Relaxed structures: amorphous Si65Mg28Zr7 oxide

A learned potential made each cell by melting and quenching, and DFT then relaxed it at 0 K.

A cell of the glass, with its volume free (Mg10O64Si24Zr3), relaxed in r2SCAN+rVV10:
101
Lattice="10.9899 0 0 0 10.9899 0 0 0 10.9899" pbc="T T T"
O 7.219 0.713 0.018
O 4.566 7.231 0.113
O 4.942 10.659 0.136
Si 6.491 10.235 0.172
O 4.855 2.339 0.509
Si 4.069 0.941 0.573
O 7.076 3.633 0.773
O 0.679 1.43 1.158
O 6.921 9.484 1.513
Mg 7.392 7.506 1.592
O 3.212 8.6 1.598
O 1.656 3.898 1.741
Si 4.215 7.259 1.706
O 3.258 5.988 1.865
O 3.501 0.465 2.019
O 9.017 6.204 2.047
Si 0.591 2.735 2.106
O 10.094 3.396 2.294
Zr 8.051 4.275 2.382
O 0.735 6.352 2.436
Si 2.008 5.28 2.566
O 5.534 7.235 2.574
Si 3.262 9.915 2.657
Si 10.22 6.509 3.093
O 1.783 10.107 3.233
O 6.918 5.451 3.406
Mg 6.227 9.955 3.381
O 0.8 2.214 3.658
O 4.404 9.619 3.686
O 10.034 7.951 3.843
O 7.174 8.273 3.941
O 8.267 3.043 4.08
O 2.359 4.969 4.086
Si 6.339 6.775 4.205
O 6.196 0.781 4.317
O 10.234 5.355 4.267
Mg 0.662 8.997 4.325
Mg 1.817 0.706 4.384
O 4.788 3.223 4.401
Zr 10.205 3.272 4.54
Si 5.156 1.829 5.011
O 4.995 6.564 5.086
O 1.773 7.679 5.15
Mg 7.797 1.408 5.345
Mg 4.06 4.836 5.259
Mg 1.1 5.787 5.288
O 0.445 10.658 5.355
O 3.653 1.139 5.499
Zr 8.505 8.27 5.587
O 7.364 6.648 5.682
O 8.78 10.407 5.659
O 9.769 1.695 5.856
O 0.559 4.072 5.963
Si 10.167 0.132 6.207
O 6.092 2.068 6.467
Si 2.566 7.556 6.539
O 10.149 7.707 6.593
O 2.798 5.965 6.721
O 1.631 1.964 6.925
Mg 5.786 7.161 6.896
O 3.925 8.41 6.874
Si 3.046 1.183 7.051
O 4.791 4.238 7.247
O 7.21 8.782 7.231
Si 0.864 3.328 7.33
O 2.713 10.673 7.459
O 1.512 8.033 7.719
Si 5.362 2.836 7.762
O 10.486 10.835 7.789
O 5.269 10.37 7.884
O 10.36 3.247 7.966
Si 10.958 7.603 7.966
Si 3.827 9.621 8.029
O 4.037 1.914 8.066
Si 6.776 9.938 8.278
O 7.657 0.359 8.357
O 1.747 4.166 8.448
Mg 3.653 5.314 8.455
O 10.893 6.082 8.501
O 5.268 6.61 8.691
O 10.387 8.564 9.137
O 6.191 2.835 9.187
Si 10.581 10.158 9.265
O 3.456 9.127 9.44
Si 10.322 2.962 9.548
Si 0.909 5.237 9.451
O 0.486 1.839 9.646
Si 8.268 0.873 9.805
O 6.816 9.374 9.813
O 8.878 2.373 9.898
O 2.103 6.12 10.02
Si 5.667 6.339 10.234
O 0.904 10.386 10.224
O 9.425 10.799 10.178
O 10.876 4.285 10.337
O 5.055 4.773 10.411
O 2.81 1.128 10.576
Mg 2.722 7.901 10.562
Si 1.243 0.914 10.711
Si 5.845 3.374 10.735
O 7.062 6.554 10.929

A cell of the glass, with its volume free (Mg11O63Si24Zr2), relaxed in r2SCAN+rVV10:
100
Lattice="10.8079 0 0 0 10.8079 0 0 0 10.8079" pbc="T T T"
O 8.462 5.663 0.018
O 10.45 4.093 0.179
O 7.324 9.978 0.578
O 2.899 2.112 0.807
Si 7.171 0.773 0.911
Mg 4.767 9.926 0.946
Si 9.488 4.996 1.114
O 6.671 7.519 1.131
Si 7.96 8.563 1.054
O 1.289 8.463 1.166
Si 1.481 10.1 1.326
O 3.852 6.81 1.434
O 5.672 0.721 1.644
Mg 4.186 4.82 1.584
O 3.013 10.352 1.818
O 10.445 6.055 1.912
O 8.56 4.013 2.041
Zr 1.728 6.647 1.983
Si 5.309 7.355 2.099
O 2.236 4.623 2.195
O 8.14 0.995 2.257
Mg 3.898 1.572 2.334
O 0.279 2.588 2.29
O 0.385 10.535 2.431
O 4.741 3.36 2.569
O 8.504 8.769 2.623
O 5.083 8.868 2.667
Si 1.431 3.472 3.01
Zr 10.06 1.156 3.11
O 5.604 6.117 3.052
Mg 6.545 0.417 3.489
Si 8.269 3.777 3.608
Mg 3.392 9.373 3.57
O 2.414 2.404 3.769
O 2.37 7.54 3.81
Si 5.256 3.195 4.067
O 6.754 3.915 4.113
O 0.631 4.292 4.161
Si 8.529 8.817 4.247
O 5.315 1.615 4.275
O 8.941 2.528 4.342
O 8.838 5.175 4.275
Mg 6.819 5.988 4.491
O 2.616 10.767 4.546
O 7.85 10.297 4.722
Si 10.336 5.124 4.935
O 7.676 7.664 4.944
O 10.02 8.97 4.897
O 0.291 1.331 4.991
Si 1.958 1.308 4.974
O 0.049 6.591 5.083
O 4.463 4.052 5.188
Si 2.659 7.556 5.439
O 3.892 8.67 5.48
O 3.241 6.184 6.048
Si 10.644 7.917 6.015
O 5.76 10.447 6.118
Mg 9.638 2.152 6.241
O 10.081 4.338 6.324
Si 4.552 5.219 6.303
O 5.979 5.984 6.26
O 1.428 8.212 6.284
O 2.511 1.862 6.412
Si 7.376 10.541 6.379
Si 4.565 9.532 6.707
O 8.024 1.117 6.852
Mg 7.426 7.411 6.933
O 9.621 7.638 7.203
O 7.748 9.358 7.374
O 3.535 10.441 7.515
O 5.191 8.349 7.624
Si 2.709 1.002 7.78
O 4.353 4.486 7.757
Si 9.694 4.472 7.908
O 8.353 5.384 8.139
O 1.207 0.605 8.218
O 9.487 2.922 8.184
O 0.061 5.268 8.674
Mg 9.158 8.979 8.728
Mg 8.401 1.497 8.888
O 3.49 1.808 8.959
O 0.402 8.935 9.045
O 6.935 7.251 9.088
O 9.64 0.073 9.21
Si 4.771 4.955 9.232
Si 5.328 7.873 9.177
Si 0.401 10.523 9.311
O 4.444 6.525 9.392
Si 7.552 5.764 9.515
O 1.731 3.534 9.605
O 6.328 4.735 9.62
Si 0.785 4.739 10.034
Si 3.019 2.754 10.203
O 4.951 9.017 10.154
O 4.052 4.084 10.408
O 7.358 1.687 10.464
Mg 0.199 7.712 10.477
O 1.125 0.016 10.742
O 1.39 6.088 10.71
O 9.107 8.225 10.776

A cell of the glass, with its volume free (Mg10O64Si24Zr3), relaxed in r2SCAN+rVV10:
101
Lattice="11.0885 0 0 0 11.0885 0 0 0 11.0885" pbc="T T T"
O 4.927 3.92 0.079
O 1.4 0.248 0.224
Mg 3.341 2.527 0.174
O 7.292 8.259 0.188
O 1.811 3.594 0.418
O 3.279 9.558 0.57
Si 11.01 0.447 0.835
Si 0.268 3.48 0.858
Mg 8.863 7.254 1.002
Si 6.816 9.656 0.963
Mg 1.799 5.634 1.296
O 10.947 1.978 1.466
Si 4.762 4.202 1.704
O 0.057 4.687 1.882
O 5.522 9.411 1.889
O 3.847 5.506 1.954
O 8.01 10.145 1.953
O 4.05 2.773 2.134
Si 3.946 9.793 2.055
O 10.541 10.867 2.238
O 6.243 4.243 2.282
O 8.422 5.895 2.321
O 9.86 8.232 2.306
O 3.526 0.242 2.429
Si 9.461 9.688 2.743
O 5.992 0.995 2.837
O 1.777 6.95 2.773
Si 4.505 1.412 3.045
Si 7.22 5.227 3.083
O 3.507 8.896 3.315
Mg 10.081 1.547 3.493
Mg 10.098 5.151 3.477
Zr 3.648 6.762 3.743
O 6.118 6.243 3.812
Mg 7.293 0.058 3.967
Si 0.924 7.651 3.971
O 8.262 1.773 4.14
O 0.668 9.23 4.095
O 9.114 10.193 4.225
O 10.498 3.408 4.259
O 7.958 4.427 4.275
O 3.975 1.641 4.578
O 3.323 5.036 4.613
O 11.006 6.552 4.625
Si 7.676 2.97 4.999
Mg 2.507 9.693 5.009
O 10.954 1.135 5.241
O 6.088 2.874 5.22
O 2.166 7.561 5.179
O 1.741 3.055 5.431
Si 6.234 6.743 5.373
Si 0.171 2.699 5.499
O 4.791 7.426 5.466
Mg 10.673 10.24 5.502
O 6.391 10.528 5.518
O 7.655 7.499 5.559
Si 4.747 2.285 5.875
Si 2.719 4.244 5.892
O 3.95 9.79 6.391
O 8.262 3.175 6.488
O 9.4 5.653 6.536
O 1.334 10.292 6.518
O 3.96 3.486 6.616
O 6.242 5.639 6.596
O 10.014 8.202 6.623
Si 5.297 10.64 6.632
Si 8.788 7.187 6.708
Zr 0.675 6.777 6.756
O 10.778 3.396 6.931
O 1.985 5.299 6.864
O 4.923 1.131 6.996
Mg 3.837 7.988 7.119
Si 9.358 4.118 7.172
O 1.938 8.104 7.779
Si 1.528 9.69 7.98
Si 6.348 6.242 8.096
O 7.827 7.099 8.129
O 5.817 10.261 8.181
O 5.39 7.531 8.379
O 10.942 6.506 8.554
O 8.912 4.306 8.693
O 0.109 9.966 8.704
O 8.603 9.723 8.924
O 2.598 10.189 9.118
O 6.127 5.146 9.204
Zr 6.856 8.954 9.273
Mg 5.49 0.725 9.427
O 6.2 2.444 9.423
Si 10 9.761 9.72
Si 6.27 3.817 10.143
Si 10.905 6.846 10.114
Si 9.104 4.453 10.275
O 3.813 0.862 10.494
O 10.22 8.331 10.483
Si 2.765 10.725 10.635
O 10.32 3.5 10.689
O 9.534 5.987 10.68
O 6.413 10.478 10.699
O 9.975 11 10.795
O 1.126 6.588 10.911
O 7.671 4.112 10.956

A cell of the glass, with its volume free (Mg10O62Si24Zr2), relaxed in r2SCAN+rVV10:
98
Lattice="10.8975 0 0 0 10.8975 0 0 0 10.8975" pbc="T T T"
O 0.053 10.501 0.087
O 2.392 6.395 0.18
O 5.343 5.392 0.42
Si 8.849 6.745 0.442
O 9.872 2.36 0.51
Si 10.155 9.279 0.737
O 3.056 9.432 0.722
O 3.098 3.876 0.931
O 9.499 5.468 1.076
Si 7.416 9.056 1.31
O 8.775 9.948 1.312
O 6.355 1.878 1.36
O 7.831 7.48 1.5
O 2.123 0.976 1.585
Mg 0.074 1.067 1.568
Mg 9.829 3.784 1.859
O 0.069 8.692 2
Si 2.844 10.474 1.951
Mg 4.658 4.761 2.068
Mg 2.455 2.723 2.322
O 6.607 9.58 2.62
O 4.323 10.818 2.569
Si 7.065 2.409 2.735
O 8.65 2.421 2.785
O 0.513 2.938 2.805
O 6.545 3.983 2.937
O 2.036 9.821 3.209
O 4.461 8.25 3.284
Si 0.443 9.54 3.332
O 10.524 0.058 3.365
O 3.334 4.139 3.406
Si 5.19 9.726 3.37
O 5.368 5.879 3.821
O 6.665 1.574 4.091
Mg 9.137 1.178 4.351
Si 0.549 3.162 4.436
Si 6.498 4.829 4.388
Si 4.467 7.109 4.413
O 0.21 8.468 4.501
O 1.031 4.722 4.635
Si 2.641 4.913 4.614
O 2.99 6.491 4.666
O 4.265 1.972 4.983
O 7.699 5.672 5.034
O 5.263 10.065 4.965
O 1.744 2.222 5.079
O 10.091 2.78 5.152
Si 5.823 2.109 5.444
O 6.078 3.746 5.472
O 5.112 7.622 5.79
Si 10.454 8.149 5.916
Si 3.093 2.48 5.988
O 3.179 4.21 6.03
O 9.815 6.672 6.031
O 9.293 9.207 6.204
O 8.772 0.834 6.261
Si 4.804 9.171 6.26
Si 8.337 6.179 6.466
O 3.185 9.172 6.486
O 6.167 1.549 6.849
Mg 10.226 2.058 6.956
O 0.7 8.309 7.021
Si 9.175 10.479 7.207
O 7.464 7.246 7.298
O 3.28 1.897 7.422
O 8.504 4.967 7.582
Si 2.193 8.435 7.551
O 5.602 9.555 7.588
O 1.054 3.626 7.66
Mg 2.45 5.07 7.7
O 10.59 0.123 7.809
O 2.633 6.986 8.121
Mg 6.479 0.353 8.217
O 8.059 10.051 8.331
O 6.124 5.029 8.756
O 10.078 2.554 8.91
Zr 6.774 8.339 8.895
O 2.194 9.349 8.927
Si 7.729 5.131 9.003
Si 0.805 3.024 9.121
Mg 3.67 1.7 9.247
Mg 0.896 10.821 9.295
O 3.519 4.673 9.405
O 4.968 7.714 9.492
O 1.673 1.743 9.593
O 5.269 0.606 9.876
O 7.663 1.552 9.949
O 7.976 6.514 9.88
O 8.21 3.977 10.018
Si 5.114 4.629 9.962
Si 8.968 2.553 10.121
O 5.274 2.993 10.12
O 1.019 4.258 10.19
Zr 3.212 8.02 10.216
Si 6.161 1.707 10.642
Si 2.444 4.831 10.738
O 9.821 7.955 10.743
O 6.789 9.187 10.741

A cell of the glass, with its volume free (Mg10O62Si23Zr3), relaxed in r2SCAN+rVV10:
98
Lattice="10.7533 0 0 0 10.7533 0 0 0 10.7533" pbc="T T T"
O 2.402 4.62 0.249
Mg 10.503 4.793 0.633
O 9.431 8.778 0.568
Si 6.543 10.632 0.574
O 7.889 0.747 0.669
O 6.856 6.525 0.801
O 2.658 7.115 1.034
Zr 7.577 4.673 1.136
Mg 5.297 7.725 1.072
O 5.135 0.444 1.243
O 3.22 2.236 1.191
Mg 9.668 10.641 1.23
O 9.242 3.254 1.3
O 6.683 9.154 1.298
Si 2.465 3.613 1.514
O 9.135 5.84 1.684
Zr 8.291 7.733 1.716
O 0.913 3.547 1.966
Si 4.122 1.283 2.163
O 6 4.487 2.332
O 10.409 1.146 2.48
Si 10.3 2.695 2.456
O 4.468 6.707 2.528
O 3.348 4.366 2.622
Si 2.601 7.352 2.718
O 0.925 7.753 2.712
Si 4.708 5.164 2.94
O 3.269 8.803 3.025
O 3.057 0.537 3.119
O 4.996 2.128 3.226
O 9.438 9.232 3.178
O 7.531 2.598 3.527
O 7.68 7.459 3.746
O 9.924 3.557 3.813
Si 0.119 8.669 3.79
Si 2.734 9.99 3.994
O 6.631 0.176 4.096
Si 6.27 1.751 4.122
O 2.469 6.452 4.128
O 1.149 9.831 4.294
Si 8.482 3.479 4.511
O 4.722 5.239 4.628
Zr 7.706 9.364 4.688
O 7.918 4.949 4.784
Mg 9.143 6.447 4.93
O 2.269 3.959 5.023
Si 3.089 5.33 5.115
Mg 6.472 6.473 5.093
O 10.472 7.838 5.142
O 5.807 8.469 5.443
O 3.504 9.88 5.423
O 0.602 1.846 5.457
O 5.981 2.311 5.64
O 8.505 2.581 5.906
O 8.896 10.174 5.953
Si 1.642 2.841 6.053
O 7.979 7.168 6.334
Si 4.739 9.331 6.298
Mg 9.952 1.1 6.547
O 2.965 2.139 6.745
O 3.134 5.786 6.666
Mg 10.335 9.077 6.744
Si 7.099 2.603 6.777
O 5.428 10.552 7.086
O 1.003 3.735 7.304
O 6.888 4.052 7.468
O 4.178 8.409 7.586
O 0.338 10.603 7.654
O 9.409 4.698 7.828
O 7.099 1.491 7.945
Si 8.095 7.485 7.913
O 9.694 2.151 8.197
Si 3.582 5.423 8.177
Si 3.187 2.257 8.34
Si 10.494 3.545 8.305
O 5.084 6.076 8.339
O 9.523 8.126 8.259
O 6.735 8.34 8.259
Si 5.81 0.624 8.423
Si 7.949 4.674 8.548
O 3.452 3.888 8.625
Si 5.324 7.676 8.626
O 4.595 1.612 8.793
O 7.744 6.226 8.882
O 2.023 1.397 9.099
Si 0.836 0.208 9.16
O 2.677 6.442 9.165
Mg 2.983 8.564 9.24
O 1.409 9.452 9.64
O 6.155 10.517 9.727
O 10.743 3.691 9.868
Mg 10.569 8.222 9.93
O 7.785 3.896 9.972
O 4.693 8.099 10.036
Mg 9.206 2.097 10.223
O 10.51 0.581 10.299
O 0.464 6.442 10.531
Si 2.02 6.145 10.657

A cell of the glass, with its volume free (Mg11O63Si24Zr2), relaxed in r2SCAN+rVV10:
100
Lattice="11.0754 0 0 0 11.0754 0 0 0 11.0754" pbc="T T T"
Si 9.372 7.981 0.033
Mg 6.047 10.681 0.021
O 7.887 7.164 0.141
O 2.427 10.449 0.103
O 4.74 9.204 0.17
O 4.185 3.75 0.383
O 11.066 8.253 0.392
O 10.402 0.044 0.668
O 9.431 4.497 0.774
Si 5.11 4.948 0.921
O 0.765 5.791 0.882
O 2.506 7.871 0.902
Si 3.297 9.295 0.873
O 5.597 1.14 1.299
Mg 0.749 1.332 1.307
Si 1 7.375 1.272
O 7.689 10.94 1.273
O 9.037 8.881 1.42
Mg 3.954 2.224 1.632
O 8.104 2.298 1.654
O 6.439 4.294 1.715
Si 9.278 10.456 1.653
Si 9.221 3.392 1.928
Si 7.026 1.151 2.082
O 10.816 2.812 2.124
O 2.438 1.226 2.366
O 4.496 5.411 2.427
O 3.41 9.788 2.415
O 0.684 7.484 2.876
Si 5.562 4.345 3.121
O 9.479 11.044 3.162
Si 2.818 11.027 3.253
O 4.834 2.903 3.371
O 9.233 3.877 3.497
O 6.924 0.996 3.734
Si 10.862 3.552 3.675
O 0.505 5.003 3.677
Si 0.231 6.541 4.11
O 1.49 10.59 4.07
O 3.97 0.383 4.317
O 6.428 4.639 4.423
O 9.797 6.738 4.642
O 0.433 2.598 4.723
O 8.603 9.044 4.819
Zr 5.307 1.557 4.964
Zr 8.898 10.96 5.106
O 1.17 6.836 5.403
O 7.283 6.858 5.515
Si 8.741 7.616 5.535
Si 1.256 10.741 5.65
Si 6.626 5.438 5.818
Mg 1.838 2.891 5.964
O 10.759 10.859 6.007
O 4.319 2.926 6.107
O 2.684 4.797 6.131
O 8.637 1.574 6.292
O 1.949 0.961 6.417
O 2.053 9.542 6.377
O 5.169 5.502 6.515
Si 1.946 6.17 6.631
O 5.195 0.341 6.742
O 7.52 4.503 6.786
Si 4.118 4.333 6.914
O 7.547 10.269 6.924
O 9.133 7.775 7.094
O 2.906 7.266 7.294
O 0.6 3.098 7.544
Mg 3.417 0.153 7.571
Mg 0.213 1.152 7.647
Si 2.208 8.69 7.776
Si 6.414 11.07 7.768
Si 8.547 1.594 7.926
O 9.769 5.196 7.905
O 0.977 5.733 7.863
Si 8.312 4.511 8.186
O 6.982 1.404 8.336
Si 0.1 4.41 8.288
Mg 7.902 8.816 8.276
O 3.795 4.17 8.433
Mg 10.456 7.273 8.426
O 0.814 8.538 8.511
O 3.417 9.457 8.513
O 9.634 0.606 8.575
O 8.832 3.05 8.588
O 6.495 7.556 8.985
O 1.149 0.225 9.085
O 6.157 10.21 9.124
O 3.649 1.101 9.285
O 7.506 5.174 9.396
Mg 4.938 8.658 9.359
O 9.254 8.896 9.73
Mg 10.619 10.346 9.796
Mg 3.371 3.045 9.862
O 0.181 4.229 9.901
Si 2.329 0.609 10.108
Si 6.899 6.499 10.135
O 9.996 6.497 10.247
O 5.515 6.049 10.906
O 1.997 1.962 10.96
Si 10.635 5.229 11.024
